Relaxed point defects in KCuSe4 (P212121)

Each is one defect in a periodic cell, named by the atoms that it adds and removes. Nearby atoms may have rearranged, and its site needn't be the most stable one. Unless it was free, the lattice is the bulk crystal's, which may come from another functional.

Cu in place of one K atom (Cu9K7Se32, charge +1, atomic moments summing to 0.8 μB), relaxed in r2SCAN+rVV10:
48
Lattice="5.489 -8.6113 0 -5.489 -8.6113 0 0 0 -12.7569" pbc="T T T"
Cu 0.29 -16.041 -11.884
Se 3.283 -9.479 -11.766
Se -2.241 -9.362 -11.783
Cu 0.195 -7.413 -11.766
Se 0.947 -9.684 -11.393
Se -3.441 -5.905 -11.445
Se -4.552 -9.695 -11.321
Se 2.049 -5.986 -11.31
K -0.959 -12.434 -10.735
K -0.938 -3.878 -10.715
Se 3.793 -7.452 -10.445
Se -1.879 -7.406 -10.414
Se 1.877 -11.638 -8.76
Se 1.895 -3.041 -8.716
K 0.835 -8.139 -8.429
Cu 4.246 -7.827 -7.985
Se -0.906 -14.016 -7.774
Se -1.993 -10.199 -7.717
Se -0.874 -5.302 -7.736
Se 3.608 -10.133 -7.638
Se 2.276 -13.574 -7.39
Cu -0.102 -11.561 -7.364
Se 2.229 -5.013 -7.339
Cu -0.095 -3.052 -7.266
Se -0.433 -16.413 -5.547
Cu -2.885 -9.841 -5.52
Cu 2.585 -9.831 -5.469
Se -0.459 -7.865 -5.419
Se -3.604 -7.563 -5.174
Se 0.776 -11.32 -5.137
Se 0.786 -2.684 -5.067
Se 1.87 -7.547 -5.017
K -1.75 -13.391 -4.307
K -1.682 -4.825 -4.329
Se 4.621 -9.816 -4.152
Se -0.862 -9.866 -4.113
Se 0.905 -14.181 -2.307
Se 0.949 -5.572 -2.19
K -3.688 -9.142 -2.091
K 1.756 -9.125 -2.011
Se -1.781 -3.25 -1.358
Se -0.699 -15.669 -1.275
Se -1.824 -11.933 -1.272
Se -0.705 -6.999 -1.222
Se 0.531 -12.201 -0.954
Cu -2.547 -5.511 -0.899
Se 0.533 -3.552 -0.873
Cu 2.961 -5.608 -0.764

Cu in place of one K atom (Cu9K7Se32, charge -1, atomic moments summing to 0.7 μB), loosely relaxed in r2SCAN+rVV10:
48
Lattice="5.489 -8.6113 0 -5.489 -8.6113 0 0 0 -12.7569" pbc="T T T"
Cu 0.152 -16.06 -11.767
Se -2.292 -9.453 -11.756
Se 3.222 -9.411 -11.792
Cu 0.115 -7.407 -11.783
Se -3.484 -5.997 -11.461
Se 0.874 -9.708 -11.426
Se 1.94 -5.93 -11.438
Se -4.617 -9.724 -11.333
K -1.008 -12.571 -10.781
K -1.035 -3.828 -10.672
Se -1.91 -7.459 -10.424
Se 3.591 -7.431 -10.403
Se 1.659 -11.803 -8.977
Se -3.53 -11.633 -8.703
K 1.001 -8.207 -8.404
Se -0.904 -14.084 -7.771
Se -2.021 -10.101 -7.658
Se 3.834 -10.022 -7.727
Cu 4.489 -7.819 -7.69
Se -0.9 -5.294 -7.738
Se 2.208 -13.601 -7.475
Cu -0.063 -11.347 -7.458
Se 2.23 -4.985 -7.343
Cu -0.034 -3.062 -7.266
Cu 2.757 -9.775 -5.588
Cu -2.793 -9.847 -5.405
Se -0.349 -7.814 -5.386
Se -0.246 -16.402 -5.318
Se 0.901 -11.265 -5.268
Se 1.99 -7.53 -4.999
Se 0.871 -2.704 -5.04
Se -3.428 -7.566 -4.859
K -1.645 -13.332 -4.404
K -1.756 -4.703 -4.435
Se -0.716 -9.867 -4.109
Se -0.784 -1.242 -4.071
Se 0.862 -14.213 -2.266
Se 0.841 -5.588 -2.282
K -3.738 -9.148 -1.957
K 1.816 -9.088 -2.021
Se -1.892 -11.925 -1.385
Se -1.888 -3.313 -1.373
Se -0.766 -7.062 -1.257
Se -0.775 -15.651 -1.214
Se 0.447 -12.184 -0.971
Cu -2.602 -5.597 -0.899
Cu 2.859 -5.581 -0.893
Se 0.437 -3.596 -0.916

Cu in place of one Se atom (Cu9K8Se31, charge +1), relaxed in r2SCAN+rVV10:
48
Lattice="5.489 -8.6113 0 -5.489 -8.6113 0 0 0 -12.7569" pbc="T T T"
Cu 0.113 -16.025 -12.068
Se -2.348 -9.342 -11.875
Se 3.155 -9.367 -11.805
Cu 0.113 -7.378 -11.846
Se -4.68 -9.636 -11.476
Se 1.947 -5.875 -11.538
Se 0.83 -9.616 -11.421
Se -3.633 -5.865 -11.449
K -1.004 -12.354 -10.748
K -0.952 -3.787 -10.68
Se 3.565 -7.331 -10.557
Se -1.895 -7.424 -10.479
Se 1.926 -11.731 -8.682
Se 1.911 -3.151 -8.654
K -4.477 -8.225 -8.461
K 1.054 -8.208 -8.379
Se -0.831 -14.019 -7.796
Se -0.842 -5.435 -7.763
Se -1.938 -10.293 -7.712
Se 3.568 -10.292 -7.688
Se -3.181 -5.147 -7.388
Cu -0.101 -11.74 -7.311
Se 2.343 -5.136 -7.309
Cu -0.113 -3.182 -7.277
Se -0.407 -16.535 -5.508
Cu -2.844 -9.867 -5.505
Cu 2.648 -9.864 -5.492
Se -0.401 -7.854 -5.436
Se 0.805 -11.319 -5.125
Se -3.562 -7.571 -5.127
Se 1.947 -7.58 -5.052
Se 0.834 -2.766 -5.097
K -1.822 -4.769 -4.361
K -1.445 -13.573 -4.259
Se -0.819 -9.844 -4.129
Se -0.79 -1.285 -4.143
Se 0.803 -5.471 -2.326
K 1.772 -8.971 -2.068
K -3.749 -8.916 -2.123
Se -0.933 -15.746 -1.522
Se -2.037 -11.828 -1.439
Se -1.961 -3.187 -1.403
Se -0.806 -6.926 -1.296
Se 0.335 -11.894 -1.185
Cu 2.869 -5.545 -0.964
Se 0.392 -3.443 -1.034
Cu 0.453 -14.091 -0.769
Cu -2.429 -5.344 -0.61

Cu in place of one Se atom (Cu9K8Se31, charge +3), relaxed in r2SCAN+rVV10:
48
Lattice="5.489 -8.6113 0 -5.489 -8.6113 0 0 0 -12.7569" pbc="T T T"
Cu 0.017 -16.295 -12.324
Se 3.066 -9.535 -11.782
Cu 0.097 -7.475 -11.83
Se -3.697 -6.133 -11.781
Se -2.413 -9.555 -11.728
Se 1.969 -5.983 -11.458
Se 0.762 -9.734 -11.371
Se 0.739 -1.17 -11.394
K -1.11 -3.959 -10.689
Se 3.631 -7.46 -10.643
Se -2.052 -7.439 -10.619
K -0.898 -12.509 -10.535
Se -3.585 -11.553 -8.562
Se 1.83 -11.583 -8.542
K -4.615 -8.029 -8.462
K 1.006 -7.955 -8.413
Se -0.87 -13.83 -7.563
Se 3.476 -10.095 -7.626
Se -1.998 -10.009 -7.582
Se -0.88 -5.236 -7.607
Se 2.269 -13.594 -7.256
Cu -0.162 -2.961 -7.274
Cu -0.197 -11.506 -7.182
Se 2.263 -4.895 -7.213
Cu 2.536 -9.648 -5.487
Se -0.523 -16.203 -5.415
Cu -2.907 -9.646 -5.391
Se -0.482 -7.669 -5.359
Se 0.735 -11.131 -5.018
Se 1.844 -7.401 -4.966
Se 0.732 -2.452 -5.032
Se -3.709 -7.297 -4.791
K -1.677 -4.58 -4.348
K -1.832 -13.19 -4.234
Se 4.559 -9.616 -4.122
Se -0.891 -9.657 -4.026
Cu 0.932 -14.855 -2.822
Se 0.926 -5.669 -2.256
K -3.633 -9.425 -2.02
K 1.691 -9.226 -1.989
Se 1.016 -12.717 -1.911
Se 4.647 -7.365 -1.719
Se -1.571 -3.224 -1.322
Se -0.818 -6.942 -1.241
Se -1.227 -12.431 -1.021
Cu -2.595 -5.336 -0.957
Cu 3.062 -5.839 -0.867
Se 0.731 -3.727 -0.86

Cu in place of one Se atom (Cu9K8Se31, charge -1), relaxed in r2SCAN+rVV10:
48
Lattice="5.489 -8.6113 0 -5.489 -8.6113 0 0 0 -12.7569" pbc="T T T"
Cu 0.03 -16.168 -12.105
Se -2.335 -9.351 -11.823
Cu 0.077 -7.302 -11.817
Se 3.063 -9.398 -11.706
Se -3.733 -5.899 -11.578
Se 1.96 -5.866 -11.539
Se -4.671 -9.71 -11.449
Se 0.764 -9.56 -11.196
K -0.979 -12.388 -10.885
K -1.009 -3.87 -10.767
Se -1.946 -7.378 -10.467
Se 3.571 -7.329 -10.533
Se 1.94 -11.663 -8.699
Se 1.941 -3.101 -8.675
K -4.504 -8.162 -8.495
K 1.099 -8.049 -8.352
Se -0.8 -13.942 -7.774
Se -0.818 -5.352 -7.763
Se -1.943 -10.2 -7.721
Se 3.585 -10.21 -7.691
Cu -0.101 -11.651 -7.357
Se -3.164 -5.071 -7.388
Se 2.375 -5.044 -7.267
Cu -0.095 -3.09 -7.292
Se -0.419 -16.542 -5.521
Cu -2.841 -9.854 -5.503
Cu 2.663 -9.811 -5.489
Se -0.408 -7.831 -5.424
Se 0.82 -11.273 -5.161
Se -3.579 -7.556 -5.107
Se 0.84 -2.741 -5.105
Se 1.926 -7.554 -4.99
K -1.81 -4.756 -4.343
K -1.272 -13.625 -4.137
Se -0.833 -9.852 -4.121
Se -0.781 -1.263 -4.112
Se 0.819 -5.518 -2.362
K -3.716 -8.979 -2.092
K 1.694 -9.062 -1.939
Se 4.473 -7.323 -1.583
Se -1.975 -11.839 -1.459
Se -1.916 -3.215 -1.415
Se -0.815 -6.975 -1.305
Se 0.459 -12.035 -1.153
Cu 2.884 -5.594 -1.037
Se 0.455 -3.512 -1.037
Cu 0.369 -14.275 -0.889
Cu -2.473 -5.4 -0.715

Cu in place of one Se atom (Cu9K8Se31, charge -3), loosely relaxed in r2SCAN+rVV10:
48
Lattice="5.489 -8.6113 0 -5.489 -8.6113 0 0 0 -12.7569" pbc="T T T"
Cu -0.054 -16.171 -11.884
Cu 0.454 -9.698 -11.902
Cu -0.109 -7.271 -11.899
Se -1.755 -9.27 -11.715
Se 2.651 -9.648 -11.454
Se -3.775 -6.006 -11.492
Se 0.533 -1.236 -11.526
Se 1.811 -6.029 -11.402
K -1.108 -12.677 -10.817
K -1.078 -4.015 -10.786
Se 3.495 -7.55 -10.459
Se -2.015 -7.262 -10.356
Se -3.492 -11.73 -8.711
Se 2.076 -11.704 -8.717
K -4.553 -8.314 -8.603
K 0.95 -8.271 -8.61
Se -0.705 -14.01 -7.758
Se -1.832 -10.276 -7.734
Se 3.68 -10.24 -7.669
Se -0.717 -5.386 -7.669
Cu 0.021 -11.727 -7.358
Se -3.088 -5.133 -7.324
Se 2.445 -5.137 -7.327
Cu 0.01 -3.117 -7.274
Se -0.267 -16.497 -5.528
Cu -2.718 -9.939 -5.507
Cu 2.766 -9.915 -5.467
Se -0.271 -7.872 -5.498
Se -3.403 -7.643 -5.259
Se 2.077 -7.612 -5.15
Se 0.907 -11.358 -5.134
Se 0.92 -2.746 -5.08
K -1.758 -4.803 -4.178
K -1.691 -13.429 -4.119
Se -0.706 -9.865 -4.128
Se -0.686 -1.217 -4.087
Se 0.854 -14.468 -2.429
Se 0.844 -5.355 -2.285
K 1.85 -8.763 -1.989
K -3.633 -8.865 -1.826
Se -0.952 -15.552 -1.263
Se 3.373 -11.737 -1.262
Se -0.861 -6.762 -1.347
Se -2.018 -11.727 -1.221
Cu -2.854 -5.422 -0.907
Cu 2.75 -5.407 -0.812
Se 0.285 -2.967 -0.69
Se 0.372 -11.491 -0.635

Cu in place of one Se atom (Cu9K8Se31, charge +2, atomic moments summing to 0.8 μB), relaxed in r2SCAN+rVV10:
48
Lattice="5.489 -8.6113 0 -5.489 -8.6113 0 0 0 -12.7569" pbc="T T T"
Cu 0.011 -16.242 -12.252
Se 3.07 -9.504 -11.779
Cu 0.09 -7.441 -11.797
Se -2.393 -9.514 -11.739
Se -3.698 -6.1 -11.706
Se 1.971 -5.97 -11.459
Se -4.731 -9.758 -11.396
Se 0.76 -9.715 -11.349
K -1.078 -3.929 -10.694
K -0.918 -12.509 -10.602
Se 3.601 -7.462 -10.58
Se -2.031 -7.427 -10.567
Se -3.591 -11.563 -8.589
Se 1.852 -11.625 -8.586
K -4.614 -8.041 -8.456
K 0.997 -8.007 -8.39
Se 3.491 -10.127 -7.655
Se -0.871 -5.262 -7.653
Se -0.87 -13.851 -7.615
Se -2.002 -10.035 -7.59
Se 2.28 -13.607 -7.253
Cu -0.182 -11.527 -7.252
Se 2.267 -4.924 -7.253
Cu -0.158 -2.966 -7.278
Cu 2.583 -9.671 -5.487
Se -0.527 -16.302 -5.397
Cu -2.892 -9.664 -5.385
Se -0.478 -7.678 -5.348
Se 0.754 -11.14 -5.078
Se 0.757 -2.514 -5.062
Se 1.858 -7.434 -4.976
Se -3.727 -7.317 -4.753
K -1.687 -4.596 -4.356
K -1.792 -13.232 -4.283
Se 4.605 -9.683 -4.073
Se -0.865 -9.691 -4.034
Cu 0.91 -14.83 -2.789
Se 0.884 -5.667 -2.264
K -3.671 -9.402 -2.02
K 1.71 -9.18 -1.975
Se 0.998 -12.689 -1.882
Se 4.631 -7.295 -1.643
Se -1.61 -3.218 -1.319
Se -0.831 -6.963 -1.222
Se -1.282 -12.306 -1.106
Cu 3.022 -5.721 -0.888
Cu -2.607 -5.339 -0.9
Se 0.712 -3.714 -0.88

Cu in place of one Se atom (Cu9K8Se31, charge -2, atomic moments summing to 0.8 μB), loosely relaxed in r2SCAN+rVV10:
48
Lattice="5.489 -8.6113 0 -5.489 -8.6113 0 0 0 -12.7569" pbc="T T T"
Cu 0.065 -16.15 -12.094
Cu 0.138 -7.348 -11.76
Se 3.21 -9.423 -11.739
Se -2.186 -9.198 -11.698
Se 1.526 -14.283 -11.528
Se 2.006 -5.899 -11.545
Se -4.553 -9.673 -11.435
Se 0.918 -9.652 -11.258
K -1.064 -12.286 -11.037
K -1.037 -3.991 -10.786
Se 3.611 -7.355 -10.522
Se -1.647 -7.424 -10.145
Se 1.944 -11.658 -8.741
Se 1.924 -3.153 -8.688
K -4.428 -8.063 -8.582
K 1.099 -8.11 -8.375
Se -0.8 -13.94 -7.807
Se -1.982 -10.254 -7.728
Se 3.592 -10.21 -7.707
Se -0.827 -5.351 -7.713
Cu -0.1 -11.651 -7.391
Se -3.172 -5.042 -7.369
Se 2.378 -5.097 -7.275
Cu -0.089 -3.085 -7.297
Se -0.4 -16.562 -5.556
Cu -2.847 -9.882 -5.507
Cu 2.681 -9.812 -5.497
Se -0.399 -7.833 -5.438
Se 0.832 -11.272 -5.209
Se -3.567 -7.578 -5.097
Se 0.833 -2.768 -5.104
Se 1.931 -7.568 -4.977
K -1.835 -4.762 -4.335
K -1.218 -13.653 -4.156
Se -0.828 -9.866 -4.153
Se -0.768 -1.268 -4.112
Se 0.739 -5.561 -2.335
K -3.694 -8.904 -1.989
K 1.661 -9.031 -1.889
Se -2.134 -11.838 -1.614
Se 4.464 -7.302 -1.614
Se 0.301 -12.002 -1.396
Se -1.994 -3.257 -1.432
Se -0.887 -6.98 -1.188
Cu 2.843 -5.609 -1.067
Se 0.378 -3.513 -1.06
Cu 0.29 -14.212 -0.794
Cu -2.549 -5.418 -0.595

Se in place of one K atom (Cu8K7Se33, charge +1), loosely relaxed in r2SCAN+rVV10:
48
Lattice="5.489 -8.6113 0 -5.489 -8.6113 0 0 0 -12.7569" pbc="T T T"
Cu 0.079 -7.519 -11.978
Se -1.972 -9.134 -11.881
Se 3.252 -9.402 -11.807
Se 0.94 -9.738 -11.468
Se 1.845 -5.985 -11.462
Se -3.371 -5.815 -11.52
Cu 0.146 -15.767 -11.447
Se -4.478 -9.676 -11.186
K -1.119 -12.348 -10.666
K -0.972 -3.749 -10.604
Se 3.46 -7.358 -10.402
Se -1.834 -7.276 -10.427
Se -4.769 -8.297 -9.4
Se 1.849 -11.755 -8.646
Se 1.841 -3.132 -8.572
K 0.909 -8.257 -8.371
Se -0.873 -14.04 -7.778
Se -2.009 -10.265 -7.673
Se 3.47 -10.272 -7.687
Se -0.885 -5.38 -7.715
Se -3.245 -5.166 -7.359
Cu -0.186 -11.738 -7.285
Se 2.288 -5.175 -7.336
Cu -0.176 -3.091 -7.242
Se -0.424 -16.463 -5.573
Cu -2.907 -9.797 -5.49
Cu 2.587 -9.815 -5.495
Se -0.465 -7.82 -5.419
Se 0.767 -11.296 -5.1
Se 0.762 -2.669 -5.051
Se -3.621 -7.528 -5.036
Se 1.888 -7.536 -5.013
K -1.698 -13.388 -4.385
K -1.769 -4.724 -4.39
Se -0.875 -9.829 -4.12
Se 4.621 -9.766 -4.127
Se 0.944 -5.467 -2.299
Se 0.841 -14.215 -2.159
K -3.729 -9.133 -2.118
K 1.789 -9.132 -2.089
Se -0.707 -6.996 -1.435
Se -1.848 -11.857 -1.288
Se -1.86 -3.263 -1.347
Cu -2.511 -5.562 -0.985
Se -0.679 -15.594 -0.948
Se 0.48 -12.144 -0.904
Se 0.465 -3.519 -0.908
Cu 2.899 -5.508 -0.824

Se in place of one K atom (Cu8K7Se33, charge +3), loosely relaxed in r2SCAN+rVV10:
48
Lattice="5.489 -8.6113 0 -5.489 -8.6113 0 0 0 -12.7569" pbc="T T T"
Cu 0.069 -7.555 -12.049
Se -1.96 -9.191 -11.9
Se 3.253 -9.447 -11.805
Se 0.944 -9.763 -11.456
Se 1.829 -6.032 -11.476
Se -3.362 -5.854 -11.547
Cu 0.107 -15.719 -11.425
Se -4.47 -9.7 -11.23
K -1.124 -12.378 -10.726
K -0.987 -3.8 -10.654
Se -1.834 -7.314 -10.477
Se 3.446 -7.395 -10.417
Se -4.794 -8.307 -9.456
Se 1.884 -3.159 -8.573
Se 1.822 -11.829 -8.438
K 0.917 -8.269 -8.402
Se -0.814 -14.049 -7.819
Se -2.022 -10.252 -7.681
Se 3.413 -10.375 -7.57
Se -0.797 -5.393 -7.624
Se -3.129 -5.464 -7.538
Se 2.362 -5.193 -7.344
Cu -0.152 -3.14 -7.28
Cu -0.228 -11.752 -7.246
Se -0.407 -16.339 -5.543
Cu -2.912 -9.734 -5.49
Cu 2.557 -9.802 -5.4
Se -0.466 -7.808 -5.396
Se 0.681 -11.284 -5.062
Se 0.77 -2.638 -5.098
Se -3.596 -7.488 -5.047
Se 1.889 -7.547 -5.035
K -1.792 -4.708 -4.374
K -1.753 -13.381 -4.297
Se 4.652 -9.75 -4.231
Se -0.895 -9.807 -4.085
Se 0.955 -5.427 -2.322
Se 0.812 -14.162 -2.11
K -3.788 -9.052 -2.05
K 1.834 -9.054 -2.033
Se -0.694 -6.964 -1.493
Se -1.841 -11.781 -1.29
Se -1.866 -3.238 -1.349
Cu -2.508 -5.557 -1.002
Se -0.71 -15.525 -0.912
Se 0.494 -12.057 -0.917
Se 0.467 -3.499 -0.938
Cu 2.879 -5.423 -0.806

Se in place of one K atom (Cu8K7Se33, charge -1), loosely relaxed in r2SCAN+rVV10:
48
Lattice="5.489 -8.6113 0 -5.489 -8.6113 0 0 0 -12.7569" pbc="T T T"
Cu 0.157 -15.801 -11.928
Se 3.263 -9.352 -11.854
Se -1.999 -9.098 -11.936
Cu 0.101 -7.444 -11.872
Se -4.547 -9.501 -11.533
Se 1.942 -5.952 -11.454
Se -3.494 -5.759 -11.513
Se 0.954 -9.678 -11.4
K -1.198 -12.297 -10.626
K -0.964 -3.689 -10.58
Se 3.669 -7.354 -10.474
Se -1.946 -7.253 -10.443
Se -4.733 -8.99 -9.312
Se 1.867 -11.771 -8.58
Se 1.738 -2.846 -8.512
K 1.082 -8.12 -8.365
Se -0.83 -14.056 -7.814
Se -0.835 -5.392 -7.684
Se 3.466 -10.319 -7.557
Se -1.899 -10.203 -7.572
Se -3.217 -5.214 -7.357
Se 2.328 -5.084 -7.38
Cu -0.181 -11.768 -7.247
Cu -0.181 -3.152 -7.076
Se -0.411 -16.503 -5.566
Cu -2.866 -9.865 -5.396
Cu 2.578 -9.904 -5.377
Se -0.437 -7.89 -5.369
Se 0.761 -11.377 -5.022
Se -3.603 -7.574 -5.035
Se 1.892 -7.609 -4.942
Se 0.792 -2.698 -4.931
K -1.765 -13.444 -4.407
K -1.752 -4.785 -4.388
Se -0.844 -9.881 -4.016
Se 4.631 -9.771 -4.05
Se 0.852 -14.093 -2.349
Se 0.886 -5.478 -2.3
K -3.708 -9.037 -2.11
K 1.72 -9.082 -2.001
Se -0.784 -15.569 -1.36
Se -1.879 -3.226 -1.4
Se -1.884 -11.837 -1.304
Se -0.757 -6.959 -1.342
Cu -2.588 -5.497 -0.965
Se 0.452 -12.152 -0.914
Cu 2.877 -5.513 -0.886
Se 0.433 -3.517 -0.916

Se in place of one K atom (Cu8K7Se33, charge -3), loosely relaxed in r2SCAN+rVV10:
48
Lattice="5.489 -8.6113 0 -5.489 -8.6113 0 0 0 -12.7569" pbc="T T T"
Cu 0.213 -16.05 -11.864
Se -2.182 -9.446 -11.885
Cu 0.132 -7.378 -11.781
Se -4.547 -9.794 -11.692
Se 3.349 -9.274 -11.716
Se -3.444 -5.981 -11.497
Se 0.995 -9.677 -11.42
Se 1.845 -5.829 -11.305
K -1.057 -12.612 -10.704
K -0.969 -3.828 -10.681
Se -1.918 -7.495 -10.459
Se 4.027 -7.441 -10.071
Se 1.6 -11.903 -8.91
Se 1.88 -2.988 -8.665
Se -5.427 -8.556 -8.535
K 1.121 -8.1 -8.499
Se 3.761 -10.102 -7.898
Se -1.986 -10.126 -7.677
Se -0.946 -5.381 -7.684
Se -1.018 -13.966 -7.554
Se 2.147 -13.706 -7.417
Cu -0.218 -11.645 -7.373
Cu -0.157 -3.145 -7.256
Se 2.151 -4.933 -7.242
Cu 2.778 -9.765 -5.688
Cu -2.812 -9.797 -5.461
Se -0.368 -7.809 -5.457
Se -0.314 -16.368 -5.289
Se 0.93 -11.266 -5.252
Se 1.979 -7.54 -5.052
Se 0.852 -2.674 -5.062
Se -3.478 -7.538 -4.857
K -1.741 -4.715 -4.448
K -1.704 -13.297 -4.343
Se -0.682 -9.852 -4.121
Se 4.69 -9.8 -4.066
Se 0.806 -14.157 -2.276
Se 0.808 -5.568 -2.305
K -3.744 -9.061 -2.029
K 1.849 -8.989 -1.966
Se -1.946 -3.276 -1.464
Se -1.929 -11.874 -1.372
Se -0.793 -7.05 -1.285
Se -0.86 -15.551 -1.189
Se 0.414 -12.101 -0.953
Cu -2.625 -5.571 -0.951
Se 0.398 -3.51 -1.023
Cu 2.764 -5.482 -0.724

Se in place of one K atom (Cu8K7Se33, charge +2, atomic moments summing to 0.7 μB), relaxed in r2SCAN+rVV10:
48
Lattice="5.489 -8.6113 0 -5.489 -8.6113 0 0 0 -12.7569" pbc="T T T"
Cu 0.058 -7.536 -12.03
Se -1.972 -9.173 -11.892
Se 3.248 -9.434 -11.809
Se 0.937 -9.742 -11.466
Se 1.83 -6.021 -11.475
Se -3.364 -5.83 -11.53
Cu 0.114 -15.716 -11.429
Se -4.482 -9.68 -11.22
K -1.123 -12.361 -10.69
K -0.971 -3.783 -10.616
Se -1.84 -7.302 -10.457
Se 3.448 -7.381 -10.413
Se -4.783 -8.288 -9.442
Se 1.855 -3.144 -8.586
Se 1.844 -11.792 -8.532
K 0.918 -8.262 -8.383
Se -0.829 -14.044 -7.804
Se -2.019 -10.249 -7.696
Se -0.833 -5.401 -7.669
Se 3.457 -10.328 -7.642
Se -3.183 -5.312 -7.399
Cu -0.205 -11.731 -7.262
Se 2.339 -5.16 -7.331
Cu -0.16 -3.132 -7.241
Se -0.397 -16.408 -5.572
Cu -2.9 -9.801 -5.491
Cu 2.57 -9.804 -5.475
Se -0.476 -7.83 -5.406
Se 0.733 -11.304 -5.076
Se 0.772 -2.673 -5.053
Se 1.881 -7.55 -5.043
Se -3.599 -7.532 -5.03
K -1.776 -4.723 -4.379
K -1.724 -13.392 -4.345
Se 4.633 -9.763 -4.193
Se -0.874 -9.83 -4.091
Se 0.952 -5.437 -2.317
Se 0.82 -14.182 -2.118
K -3.767 -9.091 -2.089
K 1.821 -9.08 -2.07
Se -0.7 -6.969 -1.478
Se -1.847 -11.804 -1.29
Se -1.874 -3.247 -1.337
Cu -2.513 -5.562 -0.989
Se -0.708 -15.548 -0.923
Se 0.486 -12.08 -0.909
Se 0.456 -3.51 -0.918
Cu 2.884 -5.435 -0.807

Se in place of one K atom (Cu8K7Se33, charge -2, atomic moments summing to 0.7 μB), loosely relaxed in r2SCAN+rVV10:
48
Lattice="5.489 -8.6113 0 -5.489 -8.6113 0 0 0 -12.7569" pbc="T T T"
Se -2.214 -9.432 -11.898
Cu 0.183 -16.056 -11.846
Cu 0.116 -7.369 -11.782
Se -4.562 -9.772 -11.685
Se 3.281 -9.292 -11.732
Se -3.473 -5.995 -11.458
Se 0.924 -9.674 -11.441
Se 1.905 -5.886 -11.388
K -1.096 -12.545 -10.752
K -0.935 -3.849 -10.679
Se -1.922 -7.494 -10.445
Se 3.775 -7.406 -10.223
Se 1.641 -11.844 -9.013
Se 1.871 -2.99 -8.63
Se -0.052 -0.127 -8.561
K 1.071 -8.228 -8.432
Se -0.932 -13.99 -7.67
Se 3.802 -10.161 -7.674
Se -1.988 -10.143 -7.686
Se -0.904 -5.389 -7.707
Se 2.203 -13.615 -7.47
Cu -0.166 -11.637 -7.46
Se 2.234 -4.98 -7.28
Cu -0.079 -3.214 -7.092
Cu -2.812 -9.778 -5.471
Cu 2.75 -9.723 -5.507
Se -0.383 -7.794 -5.444
Se -0.294 -16.321 -5.298
Se 0.915 -11.238 -5.292
Se 1.964 -7.502 -5.014
Se 0.889 -2.659 -4.962
Se -3.467 -7.506 -4.887
K -1.658 -13.299 -4.383
K -1.763 -4.689 -4.407
Se -0.705 -9.834 -4.141
Se 4.703 -9.746 -4.046
Se 0.83 -14.157 -2.258
Se 0.807 -5.552 -2.304
K -3.72 -9.046 -2.044
K 1.808 -9.006 -1.972
Se -1.909 -11.869 -1.399
Se -1.929 -3.261 -1.395
Se -0.794 -7.035 -1.279
Se -0.835 -15.571 -1.222
Se 0.429 -12.11 -0.959
Se 0.424 -3.51 -1.005
Cu -2.619 -5.56 -0.899
Cu 2.804 -5.498 -0.819

Se in place of one Cu atom (Cu7K8Se33, charge +1), loosely relaxed in r2SCAN+rVV10:
48
Lattice="5.489 -8.6113 0 -5.489 -8.6113 0 0 0 -12.7569" pbc="T T T"
Se -2.391 -9.253 -11.986
Cu 0.052 -7.371 -11.978
Se 3.172 -9.376 -11.759
Se 0.725 -9.672 -11.659
Se -3.155 -5.584 -11.592
Se -4.621 -9.856 -11.518
Se 1.826 -5.909 -11.435
Se 0.128 -14.914 -11.168
K -1.299 -12.077 -10.707
Se -1.908 -7.372 -10.553
K -0.831 -3.704 -10.549
Se 3.177 -7.512 -10.287
Se 1.897 -11.734 -8.701
Se 1.839 -3.156 -8.586
K -4.548 -8.309 -8.486
K 0.739 -8.388 -8.399
Se -0.829 -14.013 -7.882
Se -2.001 -10.299 -7.655
Se 3.511 -10.277 -7.685
Se -0.864 -5.424 -7.729
Se 2.338 -5.205 -7.365
Se -3.211 -5.145 -7.384
Cu -0.134 -11.745 -7.321
Cu -0.159 -3.134 -7.212
Se -0.454 -16.437 -5.496
Cu 2.572 -9.885 -5.496
Cu -2.888 -9.838 -5.455
Se -0.474 -7.892 -5.418
Se 0.766 -11.374 -5.109
Se -3.613 -7.552 -5.071
Se 1.877 -7.598 -5.073
Se 0.768 -2.676 -5.033
K -1.746 -13.394 -4.367
K -1.702 -4.798 -4.396
Se -0.848 -9.883 -4.091
Se 4.586 -9.803 -4.131
Se 0.971 -5.533 -2.316
K -3.847 -9.162 -2.151
Se 0.849 -14.14 -2.106
K 1.813 -9.069 -2.087
Se -0.734 -7.016 -1.458
Se -1.768 -3.214 -1.404
Se -1.866 -11.836 -1.329
Cu -2.483 -5.494 -1.105
Se -0.642 -15.507 -0.867
Se 0.48 -11.981 -0.928
Se 0.544 -3.588 -0.898
Cu 2.929 -5.505 -0.791

Se in place of one Cu atom (Cu7K8Se33, charge -1), loosely relaxed in r2SCAN+rVV10:
48
Lattice="5.489 -8.6113 0 -5.489 -8.6113 0 0 0 -12.7569" pbc="T T T"
Se 3.261 -9.176 -11.903
Cu 0.074 -7.587 -11.886
Se -2.236 -9.46 -11.642
Se 1.799 -5.914 -11.465
Se 0.837 -9.835 -11.318
Se -3.356 -5.814 -11.282
Se -4.457 -9.97 -11.054
K -1.002 -12.68 -10.685
K -1.026 -3.769 -10.683
Se -1.875 -7.401 -10.395
Se 3.282 -7.383 -10.328
Se 1.92 -11.644 -8.678
Se 1.911 -3.098 -8.654
K -4.562 -7.963 -8.554
K 0.83 -8.254 -8.4
Se -1.976 -10.215 -7.673
Se 3.567 -10.167 -7.684
Se -0.82 -5.326 -7.687
Se -0.817 -13.939 -7.619
Cu -0.108 -11.644 -7.309
Se 2.312 -5.095 -7.256
Se -3.161 -5.007 -7.293
Cu -0.112 -3.039 -7.267
Se -0.426 -16.438 -5.501
Cu -2.851 -9.807 -5.483
Cu 2.66 -9.79 -5.48
Se -0.406 -7.767 -5.402
Se 0.828 -11.249 -5.118
Se -3.583 -7.514 -5.101
Se 0.813 -2.665 -5.065
Se 1.928 -7.528 -4.972
K -1.728 -13.282 -4.341
K -1.769 -4.708 -4.304
Se -0.809 -9.804 -4.114
Se 4.68 -9.785 -4.086
Se 0.886 -14.015 -2.273
Se 0.794 -5.543 -2.28
K -3.489 -9.142 -2.231
K 1.679 -9.094 -1.99
Se -1.01 -15.413 -1.845
Se -0.852 -7.026 -1.275
Se -1.927 -3.227 -1.323
Se -1.853 -11.788 -1.249
Se 0.422 -3.565 -0.946
Se 0.474 -12.02 -0.776
Cu -2.64 -5.509 -0.787
Cu 2.83 -5.411 -0.841
Se 0.037 -16.902 -0.067
